Relaxed structures: Fm-3m Co(100) on P4mm BaTiO3(100)

5 cells of Co(100) on 2 of BaTiO3(100), with [031] along [011]; the film is strained by +3.1% and +1.6% in the plane and −2.6% along its normal. The learned potential PET-MAD placed the film on the substrate, for up to three pairs of terminations. DFT then relaxed up to 6 Å on each side of the interface, with the rest of the substrate held and the rest of the film rigid, and the same atoms of each slab alone.

The interface (Ba10Co35O30Ti10), relaxed in r2SCAN+rVV10:
85
Lattice="3.9762 4.0379 0 -3.9762 4.0379 0 0 0 43.2" pbc="T T F"
Ba 0.01 0.02 6.628
Ba 0.01 4.058 6.628
O -1.995 6.006 6.582
O 1.981 6.006 6.582
O -0.008 1.98 8.493
Ti -1.972 2.074 8.475
Ti 2.004 2.074 8.475
O -1.99 3.969 8.485
O 1.986 3.969 8.485
O -0.008 6.018 8.493
Ba 0.004 0.014 10.533
Ba 0.004 4.052 10.533
O -1.99 6.01 10.523
O 1.986 6.01 10.523
O 0 1.974 12.493
Ti -1.988 2.087 12.493
Ti 1.988 2.087 12.493
O -1.988 3.953 12.493
O 1.988 3.953 12.493
O 0 6.012 12.493
Ba 0 0.013 14.481
Ba 0 4.051 14.481
O -1.988 6.012 14.481
O 1.988 6.012 14.481
O 0 1.974 16.469
Ti -1.988 2.087 16.469
Ti 1.988 2.087 16.469
O -1.988 3.953 16.469
O 1.988 3.953 16.469
O 0 6.012 16.469
Ba 0 0.013 18.457
Ba 0 4.051 18.457
O -1.988 6.012 18.457
O 1.988 6.012 18.457
O 0.027 1.959 20.45
Ti -2.033 2.09 20.416
O -1.964 3.941 20.441
O 1.989 3.951 20.449
O 0.034 6.02 20.442
Ti 1.944 2.094 20.46
Ba 0.002 0.006 22.428
Ba -0.014 4.034 22.438
O -1.969 6.004 22.427
O 1.988 6.018 22.432
Ti 1.978 6.058 24.352
Ti 1.989 2.056 24.476
O -0.012 2.233 24.458
O -2.256 3.939 24.48
O 2.256 3.999 24.455
O 0.027 5.727 24.484
Co -0.274 2.608 26.379
Co -2.662 3.667 26.383
Co 2.662 4.237 26.366
Co 0.302 5.285 26.383
Co -1.973 5.948 26.794
Co 1.995 5.959 28.04
Co 0.322 1.068 28.122
Co 1.169 3.617 28.119
Co -1.138 4.257 28.121
Co -0.312 6.825 28.118
Co -0.388 2.703 29.808
Co -2.752 3.537 29.809
Co 2.769 4.346 29.812
Co 0.407 5.176 29.805
Co -1.979 5.96 29.756
Co 0.407 1.114 31.48
Co 1.202 3.537 31.48
Co -1.184 4.344 31.48
Co 1.997 5.96 31.48
Co -0.388 6.767 31.48
Co -0.388 2.729 33.186
Co -2.774 3.537 33.186
Co 2.793 4.344 33.186
Co 0.407 5.152 33.186
Co -1.979 5.96 33.186
Co 0.407 1.114 34.892
Co 1.202 3.537 34.892
Co -1.184 4.344 34.892
Co 1.997 5.96 34.892
Co -0.388 6.767 34.892
Co -0.388 2.729 36.598
Co -2.774 3.537 36.598
Co 2.793 4.344 36.598
Co 0.407 5.152 36.598
Co -1.979 5.96 36.598

The strained slab of Fm-3m Co(100) alone (Co35), relaxed in r2SCAN+rVV10:
35
Lattice="3.9762 4.0379 0 -3.9762 4.0379 0 0 0 24" pbc="T T F"
Co -0.388 2.73 6.942
Co -2.773 3.537 6.942
Co 2.793 4.345 6.942
Co 0.407 5.152 6.942
Co -1.978 5.96 6.942
Co 0.407 1.115 8.595
Co 1.203 3.537 8.595
Co -1.183 4.345 8.595
Co 1.998 5.96 8.595
Co -0.388 6.768 8.595
Co -0.388 2.73 10.301
Co -2.773 3.537 10.301
Co 2.793 4.345 10.301
Co 0.407 5.152 10.301
Co -1.978 5.96 10.301
Co 0.407 1.115 12
Co 1.203 3.537 12
Co -1.183 4.345 12
Co 1.998 5.96 12
Co -0.388 6.768 12
Co -0.388 2.73 13.706
Co -2.773 3.537 13.706
Co 2.793 4.345 13.706
Co 0.407 5.152 13.706
Co -1.978 5.96 13.706
Co 0.407 1.115 15.412
Co 1.203 3.537 15.412
Co -1.183 4.345 15.412
Co 1.998 5.96 15.412
Co -0.388 6.768 15.412
Co -0.388 2.73 17.118
Co -2.773 3.537 17.118
Co 2.793 4.345 17.118
Co 0.407 5.152 17.118
Co -1.978 5.96 17.118

The interface (Ba10Co35O30Ti10), relaxed in r2SCAN+rVV10:
85
Lattice="3.9762 4.0379 0 -3.9762 4.0379 0 0 0 44.8" pbc="T T F"
O 0.096 1.929 6.83
O 0.096 5.967 6.83
O -1.941 3.887 6.852
O 2.035 3.887 6.852
Ti -2.064 2.096 6.962
Ti 1.912 2.096 6.962
Ba -0.019 4.047 8.763
Ba 3.957 4.047 8.763
O -1.966 6.004 8.842
O 2.011 6.004 8.842
O 0.048 1.962 10.83
Ti -2.057 2.101 10.847
Ti 1.919 2.101 10.847
O -1.969 3.935 10.832
O 2.007 3.935 10.832
O 0.048 6 10.83
Ba 0 0.013 12.815
Ba 0 4.051 12.815
O -1.988 6.012 12.815
O 1.988 6.012 12.815
O 0 1.974 14.803
Ti -1.988 2.087 14.803
Ti 1.988 2.087 14.803
O -1.988 3.953 14.803
O 1.988 3.953 14.803
O 0 6.012 14.803
Ba 0 0.013 16.792
Ba 0 4.051 16.792
O -1.988 6.012 16.792
O 1.988 6.012 16.792
O 0 1.974 18.78
Ti -1.988 2.087 18.78
Ti 1.988 2.087 18.78
O -1.988 3.953 18.78
O 1.988 3.953 18.78
O 0 6.012 18.78
Ba -0.004 4.049 20.749
Ba -0.005 0.012 20.751
O -1.985 6.014 20.754
O 1.99 6.014 20.754
O 0.013 1.98 22.775
Ti -2.014 2.076 22.805
Ti 1.964 2.076 22.805
O -1.987 3.969 22.781
O 1.993 3.97 22.781
O 0.011 6.02 22.776
Ba -0.012 0.017 24.675
Ba -0.011 4.051 24.651
O -1.986 6.016 24.71
O 1.998 6.014 24.707
Co 0.856 2.333 27.733
Co -1.56 3.146 27.741
Co 1.657 4.785 27.749
Co -0.751 5.597 27.752
Co 0.049 8.001 27.841
Co -0.744 1.558 29.421
Co 2.42 3.154 29.423
Co 0.05 3.962 29.388
Co -2.322 4.776 29.422
Co 0.848 6.374 29.425
Co 0.842 2.352 31.122
Co -1.537 3.162 31.122
Co 1.638 4.769 31.121
Co -0.742 5.577 31.122
Co 0.05 8.003 31.119
Co -0.745 1.542 32.815
Co 2.436 3.157 32.815
Co 0.05 3.965 32.815
Co -2.336 4.772 32.815
Co 0.845 6.388 32.815
Co 0.845 2.35 34.521
Co -1.54 3.157 34.521
Co 1.641 4.772 34.521
Co -0.745 5.58 34.521
Co 0.05 8.003 34.521
Co -0.745 1.542 36.227
Co 2.436 3.157 36.227
Co 0.05 3.965 36.227
Co -2.336 4.772 36.227
Co 0.845 6.388 36.227
Co 0.845 2.35 37.934
Co -1.54 3.157 37.934
Co 1.641 4.772 37.934
Co -0.745 5.58 37.934
Co 0.05 8.003 37.934
